Relaxed structures: I4/mcm Hf2Si(001) on F-43m AlP(110)

3 cells of Hf2Si(001) on 6 of AlP(110), with [100] along [1-1-2]; the film is strained by +2.4% and −3.5% in the plane and +0.7% along its normal. The learned potential PET-MAD placed the film on the substrate, for up to three pairs of terminations. DFT then relaxed up to 6 Å on each side of the interface, with the rest of the substrate held and the rest of the film rigid, and the same atoms of each slab alone.

The strained slab of I4/mcm Hf2Si(001) alone (60 Hf and 30 Si atoms), relaxed in r2SCAN+rVV10:
90
Lattice="3.8633 5.4636 0 -15.4534 10.9272 0 0 0 25.6" pbc="T T F"
Hf -0.597 0.702 7.046
Hf -2.496 3.48 7.046
Hf 0.383 4.106 7.046
Hf -5.748 4.345 7.045
Hf -1.516 6.884 7.045
Hf -7.647 7.122 7.046
Hf -4.768 7.748 7.046
Hf -10.899 7.987 7.045
Hf -6.667 10.527 7.046
Hf -12.798 10.764 7.046
Hf -9.919 11.391 7.045
Hf -11.818 14.169 7.045
Si -3.632 5.614 8.241
Si 0.875 6.525 8.24
Si -8.783 9.257 8.24
Si -4.276 10.167 8.24
Si -13.934 12.899 8.24
Si -9.427 13.81 8.24
Hf -0.883 2.357 9.555
Hf -4.151 3.198 9.556
Hf 2.039 4.389 9.555
Hf -1.23 5.23 9.556
Hf -6.034 5.999 9.556
Hf -9.302 6.84 9.556
Hf -3.113 8.031 9.556
Hf -6.381 8.872 9.556
Hf -11.185 9.642 9.556
Hf -14.454 10.483 9.556
Hf -8.264 11.674 9.556
Hf -11.532 12.515 9.556
Si -3.632 5.614 10.883
Si 0.875 6.525 10.883
Si -8.783 9.256 10.883
Si -4.276 10.168 10.883
Si -13.934 12.899 10.883
Si -9.427 13.81 10.883
Hf -0.583 0.673 12.18
Hf -2.464 3.476 12.179
Hf 0.352 4.11 12.177
Hf -5.734 4.316 12.18
Hf -1.531 6.916 12.176
Hf -7.615 7.119 12.179
Hf -4.799 7.752 12.177
Hf -10.885 7.958 12.18
Hf -6.682 10.559 12.176
Hf -12.766 10.761 12.179
Hf -9.95 11.395 12.177
Hf -11.833 14.201 12.176
Si -3.631 5.615 13.475
Si 0.874 6.523 13.475
Si -8.783 9.257 13.475
Si -4.277 10.166 13.475
Si -13.934 12.9 13.475
Si -9.428 13.808 13.475
Hf -0.89 2.362 14.792
Hf -4.162 3.202 14.793
Hf 2.044 4.386 14.794
Hf -1.226 5.223 14.795
Hf -6.042 6.005 14.792
Hf -9.313 6.844 14.793
Hf -3.107 8.028 14.794
Hf -6.377 8.865 14.795
Hf -11.193 9.647 14.792
Hf -14.464 10.486 14.793
Hf -8.258 11.67 14.794
Hf -11.528 12.507 14.795
Si -3.635 5.613 16.077
Si 0.872 6.525 16.077
Si -8.786 9.256 16.077
Si -4.279 10.167 16.077
Si -13.937 12.898 16.077
Si -9.43 13.81 16.077
Hf -0.593 0.768 17.395
Hf -2.554 3.45 17.391
Hf 0.436 4.135 17.393
Hf -5.744 4.41 17.395
Hf -1.528 6.818 17.395
Hf -7.705 7.093 17.391
Hf -4.715 7.777 17.393
Hf -10.895 8.053 17.395
Hf -6.679 10.46 17.395
Hf -12.856 10.735 17.391
Hf -9.866 11.42 17.393
Hf -11.83 14.102 17.395
Si -3.635 5.614 18.54
Si 0.873 6.524 18.539
Si -8.787 9.256 18.54
Si -4.278 10.166 18.539
Si -13.938 12.899 18.54
Si -9.429 13.809 18.539

The interface (60 Al, 60 Hf, 60 P and 30 Si atoms), relaxed in r2SCAN+rVV10:
210
Lattice="3.8633 5.4636 0 -15.4534 10.9272 0 0 0 44.8" pbc="T T F"
P -0.005 1.223 6.731
P -7.732 6.686 6.731
P -3.868 6.686 6.731
P -0.005 6.686 6.731
P -11.595 12.15 6.731
P -7.732 12.15 6.731
Al -1.936 2.326 7.339
Al -9.663 7.79 7.339
Al -5.799 7.79 7.339
Al -1.936 7.79 7.339
Al -13.526 13.253 7.339
Al -9.663 13.253 7.339
Al -0.001 0.003 8.753
P -5.797 4.099 8.848
P -1.934 4.099 8.848
P 1.93 4.099 8.848
Al -7.728 5.466 8.753
Al -3.864 5.466 8.753
Al -0.001 5.466 8.753
P -13.524 9.562 8.848
P -9.66 9.562 8.848
P -5.797 9.562 8.848
Al -11.591 10.93 8.753
Al -7.728 10.93 8.753
P 0 1.342 10.746
P -7.727 6.806 10.746
P -3.863 6.806 10.746
P 0 6.806 10.746
P -11.59 12.269 10.746
P -7.727 12.269 10.746
Al -1.93 2.717 10.785
Al -9.657 8.181 10.785
Al -5.794 8.181 10.785
Al -1.93 8.181 10.785
Al -13.52 13.644 10.785
Al -9.657 13.644 10.785
Al 0 0 12.693
P -5.795 4.098 12.693
P -1.932 4.098 12.693
P 1.932 4.098 12.693
Al -7.727 5.464 12.693
Al -3.863 5.464 12.693
Al 0 5.464 12.693
P -13.522 9.561 12.693
P -9.658 9.561 12.693
P -5.795 9.561 12.693
Al -11.59 10.927 12.693
Al -7.727 10.927 12.693
P 0 1.366 14.625
Al -1.932 2.732 14.625
Al 1.932 2.732 14.625
P -7.727 6.83 14.625
P -3.863 6.83 14.625
P 0 6.83 14.625
Al -9.658 8.195 14.625
Al -5.795 8.195 14.625
Al -1.932 8.195 14.625
P -11.59 12.293 14.625
P -7.727 12.293 14.625
Al -9.658 13.659 14.625
Al 0 0 16.556
P -5.795 4.098 16.556
P -1.932 4.098 16.556
P 1.932 4.098 16.556
Al -7.727 5.464 16.556
Al -3.863 5.464 16.556
Al 0 5.464 16.556
P -13.522 9.561 16.556
P -9.658 9.561 16.556
P -5.795 9.561 16.556
Al -11.59 10.927 16.556
Al -7.727 10.927 16.556
P 0 1.366 18.488
Al -1.932 2.732 18.488
Al 1.932 2.732 18.488
P -7.727 6.83 18.488
P -3.863 6.83 18.488
P 0 6.83 18.488
Al -9.658 8.195 18.488
Al -5.795 8.195 18.488
Al -1.932 8.195 18.488
P -11.59 12.293 18.488
P -7.727 12.293 18.488
Al -9.658 13.659 18.488
Al -3.861 10.888 20.341
P -1.921 4.066 20.449
Al -3.842 5.417 20.391
Al 0.016 5.428 20.398
Al 3.816 5.429 20.403
P -1.924 9.538 20.44
P -13.503 9.611 20.429
P -5.798 9.595 20.45
Al -11.543 10.912 20.376
P 1.913 4.017 20.456
P -9.61 9.595 20.458
Al -7.705 11.005 20.464
P -7.807 6.991 22.054
P -11.448 12.328 22.215
P -3.844 6.778 22.297
Al -5.767 8.116 22.288
Al -13.539 13.443 22.334
P -0.109 1.27 22.36
Al -1.979 2.742 22.429
P 0.011 6.763 22.353
Al -1.909 8.135 22.359
P -7.684 12.447 22.369
Al -9.649 8.424 22.537
Al -9.661 13.845 22.463
Al -7.152 5.892 23.919
Al -0.108 5.112 24.081
Al 3.538 5.29 24.249
P 1.776 3.697 24.328
P -1.965 9.492 24.312
P -2.21 4.131 24.409
Al -10.891 11.621 24.37
Al -4.076 5.944 24.513
Al -7.47 11.454 24.466
P -5.859 8.019 24.694
P -9.482 9.554 24.789
P -13.237 11.299 24.881
Si -10.015 14.376 24.933
Si -5.11 10.771 25.357
Si 0.273 7.073 25.483
Hf -3.806 8.517 26.395
Hf -1.857 5.743 26.52
Hf -12.227 13.184 26.472
Hf -1.439 2.732 26.582
Hf -4.695 3.694 26.578
Hf 1.548 4.995 26.575
Hf -6.701 6.5 26.625
Hf -9.991 7.433 26.606
Hf -7.156 9.417 26.558
Hf -11.795 10.026 26.603
Hf -9.05 12.201 26.6
Hf -14.903 11.054 26.811
Si -4.258 6.139 27.808
Si -4.969 10.659 27.78
Si 0.929 2.542 27.894
Si 0.255 7.015 27.884
Si -10.066 14.312 27.922
Si -9.444 9.803 27.962
Hf -3.094 4.002 29.11
Hf -0.279 4.626 29.137
Hf -6.392 4.813 29.099
Hf -2.171 7.422 29.102
Hf -8.27 7.628 29.117
Hf -5.431 8.267 29.082
Hf -7.319 11.079 29.149
Hf -1.21 1.208 29.179
Hf -11.539 8.463 29.175
Hf -13.385 11.283 29.218
Hf -10.596 11.928 29.159
Hf -12.446 14.733 29.185
Si -4.276 6.135 30.422
Si 0.896 2.504 30.468
Si 0.228 7.042 30.47
Si -9.421 9.777 30.454
Si -4.912 10.673 30.452
Si -10.065 14.318 30.467
Hf -1.522 2.876 31.748
Hf -4.792 3.716 31.748
Hf 1.41 4.903 31.744
Hf -1.864 5.743 31.745
Hf -6.674 6.519 31.748
Hf -9.943 7.358 31.748
Hf -3.741 8.546 31.744
Hf -7.015 9.385 31.745
Hf -11.825 10.161 31.748
Hf -15.094 11 31.748
Hf -8.893 12.188 31.744
Hf -12.166 13.028 31.745
Si 0.238 7.041 33.028
Si -4.913 10.683 33.028
Si -10.064 14.325 33.028
Si 0.882 2.49 33.06
Si -4.269 6.132 33.06
Si -9.42 9.774 33.06
Hf -1.214 1.187 34.367
Hf -3.101 3.995 34.361
Hf -0.283 4.622 34.364
Hf -6.365 4.83 34.367
Hf -2.17 7.428 34.368
Hf -8.252 7.638 34.361
Hf -5.434 8.265 34.364
Hf -11.516 8.472 34.367
Hf -7.321 11.07 34.368
Hf -13.403 11.28 34.361
Hf -10.585 11.907 34.364
Hf -12.472 14.712 34.368
Si 0.239 7.039 35.62
Si -4.912 10.681 35.62
Si -10.063 14.323 35.62
Si 0.882 2.486 35.664
Si -4.269 6.128 35.664
Si -9.42 9.771 35.664
Hf -1.533 2.809 36.873
Hf -4.705 3.723 36.888
Hf 1.318 4.89 36.889
Hf -1.853 5.806 36.878
Hf -6.684 6.451 36.873
Hf -9.856 7.365 36.888
Hf -3.833 8.532 36.889
Hf -7.004 9.449 36.878
Hf -11.835 10.094 36.873
Hf -15.007 11.008 36.888
Hf -8.985 12.175 36.889
Hf -12.155 13.091 36.878
Si 0.242 7.038 38.097
Si -4.91 10.681 38.097
Si -10.061 14.323 38.097

The strained slab of I4/mcm Hf2Si(001) alone (60 Hf and 30 Si atoms), relaxed in r2SCAN+rVV10:
90
Lattice="3.8633 5.4636 0 -15.4534 10.9272 0 0 0 25.92" pbc="T T F"
Si 0.272 7.075 6.611
Si -4.879 10.717 6.611
Si -10.031 14.36 6.611
Hf -1.474 2.873 7.818
Hf -4.705 3.773 7.826
Hf 1.385 4.913 7.825
Hf -1.846 5.812 7.818
Hf -6.625 6.516 7.818
Hf -9.857 7.416 7.826
Hf -3.766 8.555 7.825
Hf -6.997 9.455 7.818
Hf -11.776 10.158 7.818
Hf -15.007 11.058 7.826
Hf -8.917 12.197 7.825
Hf -12.148 13.097 7.818
Si 0.915 2.522 9.034
Si -4.236 6.164 9.034
Si -9.387 9.806 9.033
Si 0.272 7.075 9.053
Si -4.879 10.717 9.053
Si -10.03 14.359 9.053
Hf -1.191 1.226 10.332
Hf -3.072 4.029 10.336
Hf -0.247 4.657 10.337
Hf -6.342 4.869 10.332
Hf -2.128 7.459 10.332
Hf -8.224 7.671 10.336
Hf -5.399 8.3 10.337
Hf -11.493 8.511 10.332
Hf -7.28 11.102 10.331
Hf -13.375 11.313 10.336
Hf -10.55 11.942 10.337
Hf -12.431 14.744 10.332
Si 0.915 2.522 11.657
Si -4.236 6.164 11.657
Si 0.272 7.075 11.678
Si -9.387 9.806 11.657
Si -4.879 10.717 11.678
Si -10.03 14.36 11.678
Hf -1.49 2.91 12.96
Hf -4.759 3.749 12.961
Hf 1.443 4.937 12.957
Hf -1.831 5.776 12.958
Hf -6.641 6.552 12.96
Hf -9.91 7.391 12.961
Hf -3.708 8.579 12.957
Hf -6.982 9.419 12.958
Hf -11.792 10.195 12.96
Hf -15.062 11.034 12.961
Hf -8.86 12.222 12.957
Hf -12.133 13.061 12.958
Si 0.271 7.074 14.241
Si -4.88 10.717 14.241
Si -10.031 14.359 14.241
Si 0.915 2.523 14.273
Si -4.236 6.165 14.273
Si -9.387 9.808 14.273
Hf -1.181 1.221 15.579
Hf -3.068 4.029 15.574
Hf -0.25 4.656 15.576
Hf -6.332 4.863 15.579
Hf -2.137 7.461 15.58
Hf -8.219 7.671 15.574
Hf -5.401 8.298 15.576
Hf -11.483 8.506 15.579
Hf -7.288 11.104 15.58
Hf -13.37 11.313 15.574
Hf -10.553 11.941 15.576
Hf -12.439 14.746 15.58
Si 0.272 7.072 16.833
Si -4.879 10.714 16.833
Si -10.03 14.357 16.833
Si 0.915 2.519 16.877
Si -4.236 6.162 16.877
Si -9.387 9.804 16.877
Hf -1.5 2.842 18.086
Hf -4.672 3.756 18.101
Hf 1.351 4.923 18.101
Hf -1.82 5.84 18.091
Hf -6.651 6.485 18.086
Hf -9.823 7.399 18.101
Hf -3.801 8.566 18.101
Hf -6.971 9.482 18.091
Hf -11.802 10.127 18.086
Hf -14.974 11.041 18.101
Hf -8.952 12.208 18.101
Hf -12.122 13.124 18.091
Si 0.275 7.072 19.31
Si -4.877 10.714 19.31
Si -10.028 14.357 19.31

The interface (60 Al, 60 Hf, 60 P and 30 Si atoms), relaxed in r2SCAN+rVV10:
210
Lattice="3.8633 5.4636 0 -15.4534 10.9272 0 0 0 44.8" pbc="T T F"
P -0.005 1.223 7.192
P -7.732 6.686 7.192
P -3.868 6.686 7.192
P -0.005 6.686 7.192
P -11.595 12.15 7.192
P -7.732 12.15 7.192
Al -1.936 2.326 7.8
Al -9.663 7.79 7.8
Al -5.799 7.79 7.8
Al -1.936 7.79 7.8
Al -13.526 13.253 7.8
Al -9.663 13.253 7.8
Al -0.001 0.003 9.214
Al -7.728 5.466 9.214
Al -3.864 5.466 9.214
Al -0.001 5.466 9.214
Al -11.591 10.93 9.214
Al -7.728 10.93 9.214
P -5.797 4.099 9.309
P -1.934 4.099 9.309
P 1.93 4.099 9.309
P -13.524 9.562 9.309
P -9.66 9.562 9.309
P -5.797 9.562 9.309
P 0 1.342 11.207
Al -1.93 2.717 11.246
P -7.727 6.806 11.207
P -3.863 6.806 11.207
P 0 6.806 11.207
Al -9.657 8.181 11.246
Al -5.794 8.181 11.246
Al -1.93 8.181 11.246
P -11.59 12.269 11.207
P -7.727 12.269 11.207
Al -13.52 13.644 11.246
Al -9.657 13.644 11.246
Al 0 0 13.154
P -5.795 4.098 13.154
P -1.932 4.098 13.154
P 1.932 4.098 13.154
Al -7.727 5.464 13.154
Al -3.863 5.464 13.154
Al 0 5.464 13.154
P -13.522 9.561 13.154
P -9.658 9.561 13.154
P -5.795 9.561 13.154
Al -11.59 10.927 13.154
Al -7.727 10.927 13.154
P 0 1.366 15.085
Al -1.932 2.732 15.085
Al 1.932 2.732 15.085
P -7.727 6.83 15.085
P -3.863 6.83 15.085
P 0 6.83 15.085
Al -9.658 8.195 15.085
Al -5.795 8.195 15.085
Al -1.932 8.195 15.085
P -11.59 12.293 15.085
P -7.727 12.293 15.085
Al -9.658 13.659 15.085
Al 0 0 17.017
P -5.795 4.098 17.017
P -1.932 4.098 17.017
P 1.932 4.098 17.017
Al -7.727 5.464 17.017
Al -3.863 5.464 17.017
Al 0 5.464 17.017
P -13.522 9.561 17.017
P -9.658 9.561 17.017
P -5.795 9.561 17.017
Al -11.59 10.927 17.017
Al -7.727 10.927 17.017
P 0 1.366 18.949
Al -1.932 2.732 18.949
Al 1.932 2.732 18.949
P -7.727 6.83 18.949
P -3.863 6.83 18.949
P 0 6.83 18.949
Al -9.658 8.195 18.949
Al -5.795 8.195 18.949
Al -1.932 8.195 18.949
P -11.59 12.293 18.949
P -7.727 12.293 18.949
Al -9.658 13.659 18.949
Al -3.936 5.345 20.771
Al -0.001 5.384 20.828
P -13.509 9.616 20.845
P -9.613 9.65 20.834
Al 0.016 0.06 20.897
P -1.97 4.045 20.909
P 1.981 4.106 20.933
P -1.984 9.435 20.915
Al -3.866 10.876 20.864
Al -11.576 10.976 20.914
Al -7.653 10.968 20.922
P -5.791 9.52 20.969
P -4.002 6.609 22.696
Al -2.03 7.856 22.727
Al -9.572 13.684 22.728
P 0.026 1.554 22.773
P -0.014 6.636 22.799
P -7.751 6.795 22.762
Al -9.525 8.337 22.764
P -7.581 12.445 22.811
Al -2.05 2.684 22.878
Al -5.817 8.092 22.908
P -11.542 12.364 22.85
Al -13.421 13.79 22.981
Al -4.186 4.946 24.364
P -13.351 9.731 24.519
P -9.257 9.996 24.489
Al -0.165 5.074 24.577
Al -15.237 11.094 24.623
Al -7.253 5.56 24.714
P -2.249 9.018 24.689
P -2.188 3.88 24.915
Al -11.433 11.235 24.955
Al -7.756 11.745 25.057
P 2.183 4.074 25.161
P -6.041 8.55 25.322
Si -5.537 10.739 25.968
Si -10.643 14.052 26.109
Si 0.103 2.141 26.196
Si -5.128 6.216 26.166
Si -0.441 6.867 26.205
Si -10.308 9.17 26.222
Hf -2.649 5.592 27.115
Hf -1.531 9.015 27.246
Hf -7.77 9.348 27.18
Hf -12.869 12.923 27.181
Hf -2.234 2.624 27.311
Hf 0.627 4.622 27.295
Hf -12.558 9.944 27.301
Hf -9.73 11.854 27.315
Hf 3.473 5.242 27.355
Hf -7.422 6.428 27.443
Hf -4.419 8.444 27.354
Hf -6.878 12.502 27.529
Si 0.175 2.21 28.608
Si -4.975 5.96 28.585
Si -0.508 6.783 28.59
Si -5.623 10.459 28.642
Si -10.767 14.075 28.613
Si -10.143 9.523 28.652
Hf 2.26 3.535 29.87
Hf -3.834 3.773 29.857
Hf -1.024 4.374 29.873
Hf 1.91 6.405 29.882
Hf -2.886 7.211 29.874
Hf -8.977 7.41 29.931
Hf -6.149 8.055 29.889
Hf -3.209 10.098 29.88
Hf -8.044 10.832 29.91
Hf -14.13 11.031 29.898
Hf -11.321 11.679 29.897
Hf -8.405 13.709 29.906
Si 0.158 2.248 31.203
Si -4.979 5.909 31.193
Si -0.494 6.803 31.199
Si -10.151 9.547 31.216
Si -5.63 10.446 31.206
Si -10.802 14.084 31.2
Hf -2.251 2.646 32.483
Hf 0.679 4.669 32.487
Hf 3.496 5.303 32.485
Hf -2.591 5.509 32.487
Hf -7.402 6.288 32.483
Hf -4.472 8.312 32.487
Hf -1.655 8.945 32.485
Hf -7.742 9.151 32.487
Hf -12.553 9.931 32.483
Hf -9.623 11.954 32.487
Hf -6.807 12.588 32.485
Hf -12.893 12.794 32.487
Si 0.155 2.254 33.79
Si -4.996 5.896 33.79
Si -0.487 6.808 33.789
Si -10.147 9.538 33.79
Si -5.638 10.45 33.789
Si -10.789 14.092 33.789
Hf 2.258 3.547 35.104
Hf -3.837 3.758 35.107
Hf -1.007 4.395 35.106
Hf 1.915 6.428 35.107
Hf -2.893 7.189 35.104
Hf -8.988 7.401 35.107
Hf -6.158 8.038 35.106
Hf -3.236 10.07 35.107
Hf -8.045 10.831 35.104
Hf -14.139 11.043 35.107
Hf -11.309 11.68 35.106
Hf -8.388 13.712 35.107
Si 0.154 2.254 36.367
Si -4.997 5.896 36.367
Si -0.49 6.806 36.363
Si -10.148 9.539 36.367
Si -5.641 10.449 36.363
Si -10.792 14.091 36.363
Hf -2.233 2.588 37.599
Hf 0.623 4.671 37.597
Hf 3.546 5.298 37.599
Hf -2.609 5.565 37.599
Hf -7.384 6.23 37.599
Hf -4.528 8.313 37.597
Hf -1.605 8.941 37.599
Hf -7.76 9.207 37.599
Hf -12.535 9.873 37.599
Hf -9.679 11.956 37.597
Hf -6.756 12.583 37.599
Hf -12.911 12.85 37.599

The strained slab of I4/mcm Hf2Si(001) alone (60 Hf and 30 Si atoms), relaxed in r2SCAN+rVV10:
90
Lattice="3.8633 5.4636 0 -15.4534 10.9272 0 0 0 25.6" pbc="T T F"
Si 0.166 2.218 7.09
Si -4.986 5.861 7.09
Si -0.479 6.771 7.09
Si -10.137 9.503 7.09
Si -5.63 10.413 7.09
Si -10.781 14.056 7.09
Hf -2.236 2.534 8.249
Hf 0.62 4.613 8.249
Hf 3.574 5.287 8.249
Hf -2.585 5.544 8.249
Hf -7.387 6.176 8.249
Hf -4.531 8.255 8.249
Hf -1.577 8.93 8.249
Hf -7.736 9.187 8.249
Hf -12.538 9.819 8.249
Hf -9.682 11.897 8.249
Hf -6.728 12.572 8.249
Hf -12.887 12.829 8.249
Si 0.165 2.218 9.531
Si -4.986 5.861 9.531
Si -0.478 6.771 9.531
Si -10.137 9.503 9.531
Si -5.629 10.413 9.531
Si -10.781 14.056 9.531
Hf 2.27 3.519 10.816
Hf -3.817 3.725 10.816
Hf -1.003 4.353 10.816
Hf 1.924 6.381 10.816
Hf -2.881 7.161 10.816
Hf -8.968 7.368 10.816
Hf -6.154 7.996 10.816
Hf -3.227 10.023 10.816
Hf -8.032 10.803 10.816
Hf -14.12 11.01 10.816
Hf -11.305 11.638 10.816
Hf -8.378 13.666 10.816
Si -0.478 6.771 12.15
Si -5.63 10.413 12.15
Si -10.781 14.055 12.15
Si 0.165 2.218 12.15
Si -4.986 5.861 12.15
Si -10.137 9.503 12.15
Hf -2.241 2.609 13.417
Hf 0.689 4.633 13.421
Hf 3.506 5.266 13.419
Hf -2.581 5.472 13.421
Hf -7.392 6.252 13.417
Hf -4.462 8.275 13.421
Hf -1.646 8.909 13.419
Hf -7.732 9.115 13.421
Hf -12.543 9.894 13.417
Hf -9.613 11.918 13.421
Hf -6.797 12.551 13.419
Hf -12.883 12.757 13.421
Si 0.166 2.217 14.723
Si -4.986 5.859 14.723
Si -0.477 6.771 14.723
Si -10.137 9.502 14.723
Si -5.628 10.413 14.723
Si -10.779 14.056 14.723
Hf 2.268 3.51 16.037
Hf -3.827 3.722 16.041
Hf -0.997 4.359 16.04
Hf 1.925 6.391 16.041
Hf -2.883 7.152 16.037
Hf -8.978 7.364 16.041
Hf -6.148 8.001 16.04
Hf -3.226 10.033 16.041
Hf -8.035 10.795 16.037
Hf -14.129 11.007 16.041
Hf -11.299 11.643 16.04
Hf -8.378 13.676 16.041
Si 0.164 2.217 17.301
Si -4.987 5.859 17.301
Si -0.48 6.77 17.296
Si -10.138 9.502 17.301
Si -5.631 10.412 17.296
Si -10.782 14.055 17.296
Hf -2.223 2.551 18.533
Hf 0.633 4.635 18.531
Hf 3.556 5.261 18.532
Hf -2.599 5.529 18.533
Hf -7.374 6.194 18.533
Hf -4.518 8.277 18.531
Hf -1.595 8.904 18.532
Hf -7.75 9.171 18.533
Hf -12.525 9.836 18.533
Hf -9.669 11.919 18.531
Hf -6.746 12.546 18.532
Hf -12.901 12.813 18.533
